Relaxed structures from a DFT study of these cases:
- P in place of one Si atom in the top plane of the Si-terminated tetragonal WSi2(112) surface
- P in place of one Si atom 0.5 Å below the Si-terminated tetragonal WSi2(112) surface
- P in place of one Si atom 2.5 Å below the Si-terminated tetragonal WSi2(112) surface
- P in place of one Si atom 4.4 Å below the Si-terminated tetragonal WSi2(112) surface

They can include metastable forms, forms that only their symmetry keeps from distorting, and reference structures, such as a clean host or a free molecule. Many lattices were held, and may come from another functional. Learned potentials proposed many of the starting structures, and made any amorphous part.

A slab (1 P, 47 Si and 20 W atoms), relaxed in rev-vdW-DF2 with the first 20 atoms held:
68
Lattice="9.1245 0 0 -4.5622 9.0855 0 0 0 24" pbc="T T F"
Si 2.281 3.577 5.5
Si 6.843 3.577 5.5
Si -2.281 8.12 5.5
Si 2.281 8.12 5.5
Si 0 2.423 6.17
Si 4.562 2.423 6.17
Si 0 6.966 6.17
Si 4.562 6.966 6.17
W 2.281 1.302 6.821
W 6.843 1.302 6.821
W -2.281 5.844 6.821
W 2.281 5.844 6.821
Si 0 0.18 7.473
Si 4.562 0.18 7.473
Si 0 4.723 7.473
Si 4.562 4.723 7.473
Si 2.281 3.569 8.143
Si 6.843 3.569 8.143
Si -2.281 8.111 8.143
Si 2.281 8.111 8.143
W 0 2.438 8.814
W 4.561 2.438 8.811
W 0.002 6.981 8.812
W 4.562 6.982 8.814
Si 2.28 1.302 9.419
Si 6.844 1.302 9.418
Si -2.281 5.845 9.42
Si 2.28 5.845 9.421
Si 0.003 0.159 10.113
Si 4.562 0.155 10.108
Si 0.002 4.7 10.11
Si 4.566 4.699 10.105
W 2.282 3.573 10.763
W 6.845 3.573 10.76
W -2.283 8.113 10.76
W 2.282 8.116 10.766
Si 4.569 2.444 11.447
Si -0.003 2.452 11.464
Si 0.002 6.985 11.462
Si 4.562 6.992 11.465
Si 2.284 1.297 12.098
Si 6.848 1.299 12.102
Si -2.278 5.836 12.097
Si 2.283 5.841 12.108
W 0.009 0.165 12.737
W 4.564 0.156 12.726
W -0.005 4.702 12.738
W 4.569 4.695 12.735
Si 2.282 3.556 13.341
Si 6.841 3.556 13.382
Si -2.277 8.095 13.35
Si 2.284 8.103 13.356
Si 4.561 2.439 14.177
Si 4.567 7.023 14.247
Si -0.025 2.472 14.26
Si 0.008 7.016 14.255
W 2.297 1.267 14.666
W 6.838 1.3 14.655
W -2.278 5.8 14.666
W 2.298 5.806 14.674
Si 4.563 4.742 15.333
Si -0.005 0.2 15.362
Si 4.567 0.185 15.352
Si -0.043 4.751 15.372
Si 2.024 3.473 15.824
Si -2.303 8.013 15.867
Si 2.276 8.053 15.863
P 6.447 3.501 16.008

A slab (1 P, 47 Si and 20 W atoms), relaxed in rev-vdW-DF2 with the first 20 atoms held:
68
Lattice="9.1245 0 0 -4.5622 9.0855 0 0 0 24" pbc="T T F"
Si 2.281 3.577 5.5
Si 6.843 3.577 5.5
Si -2.281 8.12 5.5
Si 2.281 8.12 5.5
Si 0 2.423 6.17
Si 4.562 2.423 6.17
Si 0 6.966 6.17
Si 4.562 6.966 6.17
W 2.281 1.302 6.821
W 6.843 1.302 6.821
W -2.281 5.844 6.821
W 2.281 5.844 6.821
Si 0 0.18 7.473
Si 4.562 0.18 7.473
Si 0 4.723 7.473
Si 4.562 4.723 7.473
Si 2.281 3.569 8.143
Si 6.843 3.569 8.143
Si -2.281 8.111 8.143
Si 2.281 8.111 8.143
W 0 2.439 8.816
W 4.562 2.439 8.813
W 0 6.982 8.815
W 4.563 6.982 8.816
Si 2.282 1.304 9.42
Si 6.842 1.304 9.42
Si -2.282 5.844 9.42
Si 2.281 5.844 9.42
Si 0.002 0.156 10.097
Si 4.564 0.159 10.105
Si 0.002 4.699 10.109
Si 4.564 4.7 10.11
W 2.28 3.571 10.766
W 6.846 3.571 10.765
W -2.286 8.118 10.766
W 2.288 8.117 10.766
Si 0.001 2.444 11.458
Si 4.564 2.451 11.462
Si 0.001 6.989 11.45
Si 4.563 6.993 11.467
Si 2.288 1.294 12.099
Si 6.841 1.294 12.1
Si -2.281 5.839 12.101
Si 2.285 5.839 12.102
W 4.566 0.161 12.726
W 0.002 4.71 12.734
W 4.563 4.703 12.736
W 0.003 0.16 12.764
Si 2.286 3.557 13.357
Si 6.845 3.558 13.356
Si -2.287 8.087 13.355
Si 2.292 8.087 13.353
Si -0.004 2.501 14.222
Si 4.558 2.477 14.235
Si 0.002 7.021 14.213
Si 4.565 7.02 14.288
W 2.261 1.247 14.665
W 6.875 1.247 14.664
W -2.277 5.811 14.663
W 2.285 5.808 14.667
P 0.005 0.192 15.302
Si 4.564 0.236 15.333
Si -0.018 4.725 15.361
Si 4.548 4.714 15.357
Si 2.149 3.471 15.891
Si 6.73 3.472 15.888
Si -2.081 7.996 15.902
Si 2.058 7.995 15.893

A slab (1 P, 47 Si and 20 W atoms), relaxed in rev-vdW-DF2 with the first 20 atoms held:
68
Lattice="9.1245 0 0 -4.5622 9.0855 0 0 0 24" pbc="T T F"
Si 2.281 3.577 5.5
Si 6.843 3.577 5.5
Si -2.281 8.12 5.5
Si 2.281 8.12 5.5
Si 0 2.423 6.17
Si 4.562 2.423 6.17
Si 0 6.966 6.17
Si 4.562 6.966 6.17
W 2.281 1.302 6.821
W 6.843 1.302 6.821
W -2.281 5.844 6.821
W 2.281 5.844 6.821
Si 0 0.18 7.473
Si 4.562 0.18 7.473
Si 0 4.723 7.473
Si 4.562 4.723 7.473
Si 2.281 3.569 8.143
Si 6.843 3.569 8.143
Si -2.281 8.111 8.143
Si 2.281 8.111 8.143
W -0.005 2.436 8.817
W 4.568 2.436 8.814
W -0.002 6.981 8.813
W 4.564 6.983 8.813
Si 2.281 1.296 9.417
Si 6.843 1.294 9.418
Si -2.281 5.845 9.416
Si 2.281 5.843 9.416
Si 0.002 0.148 10.12
Si 4.56 0.15 10.114
Si 0.006 4.699 10.108
Si 4.563 4.702 10.109
W 2.285 3.565 10.745
W 6.846 3.566 10.763
W -2.286 8.112 10.777
W 2.284 8.109 10.762
Si 0.011 2.433 11.465
Si 4.56 2.437 11.463
Si -0.004 6.993 11.467
Si 4.565 7.001 11.481
Si 2.286 1.28 12.096
Si 6.834 1.273 12.073
Si -2.28 5.837 12.075
Si 2.284 5.843 12.088
W 4.576 0.158 12.737
W 0.013 4.698 12.712
W 4.56 4.705 12.712
W -0.017 0.165 12.785
Si 2.285 3.536 13.33
Si 6.865 3.546 13.326
Si 2.292 8.089 13.407
Si -2.282 8.102 13.477
Si 0.009 2.428 14.242
Si 4.596 2.44 14.22
Si -0.045 6.977 14.199
Si 4.572 6.964 14.248
W 2.335 1.31 14.623
W -2.278 5.757 14.591
W 2.273 5.786 14.625
W 6.853 1.275 14.677
Si -0.011 4.732 15.311
Si 4.535 4.735 15.322
Si 0.363 0.041 15.44
Si 4.497 0.181 15.407
Si 2.251 3.493 15.818
Si 6.739 3.531 15.798
Si 1.913 7.935 15.926
P 7.809 0.367 16.88

A slab (1 P, 47 Si and 20 W atoms), relaxed in rev-vdW-DF2 with the first 20 atoms held:
68
Lattice="9.1245 0 0 -4.5622 9.0855 0 0 0 24" pbc="T T F"
Si 2.281 3.577 5.5
Si 6.843 3.577 5.5
Si -2.281 8.12 5.5
Si 2.281 8.12 5.5
Si 0 2.423 6.17
Si 4.562 2.423 6.17
Si 0 6.966 6.17
Si 4.562 6.966 6.17
W 2.281 1.302 6.821
W 6.843 1.302 6.821
W -2.281 5.844 6.821
W 2.281 5.844 6.821
Si 0 0.18 7.473
Si 4.562 0.18 7.473
Si 0 4.723 7.473
Si 4.562 4.723 7.473
Si 2.281 3.569 8.143
Si 6.843 3.569 8.143
Si -2.281 8.111 8.143
Si 2.281 8.111 8.143
W -0.002 2.44 8.816
W 4.565 2.44 8.816
W 0 6.981 8.817
W 4.562 6.98 8.817
Si 2.281 1.304 9.419
Si 6.843 1.304 9.417
Si -2.281 5.846 9.416
Si 2.28 5.843 9.419
Si 0.003 0.156 10.108
Si 4.563 0.156 10.108
Si 0.001 4.7 10.108
Si 4.564 4.7 10.108
W 2.282 3.577 10.77
W 6.844 3.574 10.781
W -2.281 8.122 10.763
W 2.282 8.111 10.765
Si 0.009 2.44 11.456
Si 4.555 2.439 11.456
Si 0.007 6.99 11.467
Si 4.557 6.99 11.466
Si 2.283 1.296 12.107
Si 6.845 1.285 12.077
Si 2.282 5.837 12.103
Si -2.279 5.872 12.074
W -0.001 0.163 12.734
W 4.567 0.162 12.734
W -0.031 4.684 12.738
W 4.598 4.683 12.738
Si 2.284 3.554 13.355
P 6.844 3.585 13.35
Si -2.278 8.102 13.357
Si 2.283 8.101 13.36
Si 0.012 2.466 14.277
Si 4.551 2.466 14.279
Si -0.002 7.013 14.267
Si 4.563 7.011 14.265
W 6.848 1.294 14.636
W -2.277 5.79 14.64
W 2.285 1.259 14.67
W 2.285 5.806 14.655
Si -0.021 0.173 15.355
Si 4.563 0.176 15.358
Si -0.006 4.715 15.361
Si 4.558 4.713 15.361
Si 2.227 3.48 15.887
Si 6.793 3.484 15.943
Si -2.364 8.016 15.883
Si 2.201 8.038 15.889

A slab (1 P, 47 Si and 20 W atoms), relaxed in rev-vdW-DF2 with the first 20 atoms held:
68
Lattice="9.1245 0 0 -4.5622 9.0855 0 0 0 24" pbc="T T F"
Si 2.281 3.577 5.5
Si 6.843 3.577 5.5
Si -2.281 8.12 5.5
Si 2.281 8.12 5.5
Si 0 2.423 6.17
Si 4.562 2.423 6.17
Si 0 6.966 6.17
Si 4.562 6.966 6.17
W 2.281 1.302 6.821
W 6.843 1.302 6.821
W -2.281 5.844 6.821
W 2.281 5.844 6.821
Si 0 0.18 7.473
Si 4.562 0.18 7.473
Si 0 4.723 7.473
Si 4.562 4.723 7.473
Si 2.281 3.569 8.143
Si 6.843 3.569 8.143
Si -2.281 8.111 8.143
Si 2.281 8.111 8.143
W 0 2.444 8.822
W 0 6.978 8.815
W 4.562 6.988 8.813
W 4.562 2.437 8.857
Si 2.272 1.296 9.417
Si 6.851 1.297 9.417
Si -2.278 5.847 9.421
Si 2.277 5.847 9.421
Si 4.564 0.134 10.091
Si 0.001 0.156 10.111
Si 0.001 4.701 10.11
Si 4.564 4.738 10.086
W 2.302 3.56 10.768
W 6.824 3.56 10.768
W -2.28 8.115 10.766
W 2.281 8.116 10.766
P 4.563 2.471 11.443
Si 0.002 2.45 11.464
Si 0.001 6.997 11.476
Si 4.563 6.987 11.475
Si 2.26 1.291 12.107
Si 6.869 1.292 12.107
Si -2.283 5.835 12.102
Si 2.286 5.836 12.103
W 0.002 0.154 12.729
W 4.564 0.185 12.712
W 0.002 4.7 12.722
W 4.565 4.654 12.701
Si 2.279 3.552 13.368
Si 6.851 3.552 13.369
Si -2.271 8.097 13.358
Si 2.277 8.097 13.358
Si -0.001 2.47 14.264
Si 4.561 2.479 14.328
Si -0.001 7.014 14.25
Si 4.56 7.034 14.29
W 2.289 1.265 14.662
W 6.845 1.266 14.661
W -2.278 5.81 14.656
W 2.289 5.81 14.657
Si 4.549 0.168 15.335
Si -0.01 4.726 15.347
Si 4.555 4.729 15.335
Si -0.013 0.184 15.357
Si 2.177 3.487 15.899
Si 6.78 3.488 15.903
Si -2.378 8.029 15.895
Si 2.171 8.027 15.895
